Monoclinic Hf2NiGeSi from first principles

The starting structure is a guess, made by putting other elements into another crystal's structure, and relaxing or resizing it with learned potentials.

How was it computed?
The geometry is from r2SCAN (VASP, 500 eV cutoff) under symmetry constraints. Values from the machine-learned potential SevenNet-l3i5 follow a separate relaxation.

Computing times, on virtual CPUs of a shared Intel Xeon server
Method | k-points | One run
r2SCAN (VASP) | 10×10×4 | not given
r2SCAN (GPAW) | 10×10×4 | 11 min on 8 CPUs
SevenNet-l3i5 | n/a | under 1 s on 1 CPU
One run is the wall time to compute the 10-atom cell from scratch, at fixed geometry with those k-points, plus any analysis of its bands, orbitals and charges, which differs between methods.

The properties listed below are for a state with no moment on Ni. The density of states is a broadened average over interpolated bands, and can be 20% or more from the value at the Fermi level itself.

Where are the atoms?
The crystal is monoclinic (C2/m). Its primitive cell in extended XYZ format, in Å:
10
Lattice="4.8588 -1.9376 -0.0032 4.8588 1.9376 -0.0032 -4.4508 0 8.3973" pbc="T T T"
Si -0.72 0 7.858
Si 5.987 0 0.533
Ni 2.056 0 1.208
Ni 3.211 0 7.183
Ge 1.855 0 5.21
Ge 3.412 0 3.181
Hf -0.751 0 1.436
Hf 6.018 0 6.955
Hf -0.87 0 5.092
Hf 6.137 0 3.298

What is known of its stability?
At 0 K, SevenNet-l3i5 finds no imaginary vibration in a supercell of 40 atoms.

What does the calculation predict?
Formation energy (eV/atom): r2SCAN gives −0.836, SevenNet-l3i5 gives −0.830
Volume per atom (Å³): r2SCAN gives 15.81, SevenNet-l3i5 gives 16.13
Bulk modulus (GPa): SevenNet-l3i5 gives 163
Density of states within 0.4 eV of E_F (states/eV per atom): r2SCAN gives 0.45

It has no band gap in r2SCAN, and the states at the Fermi level are mainly Hf d and Ni d.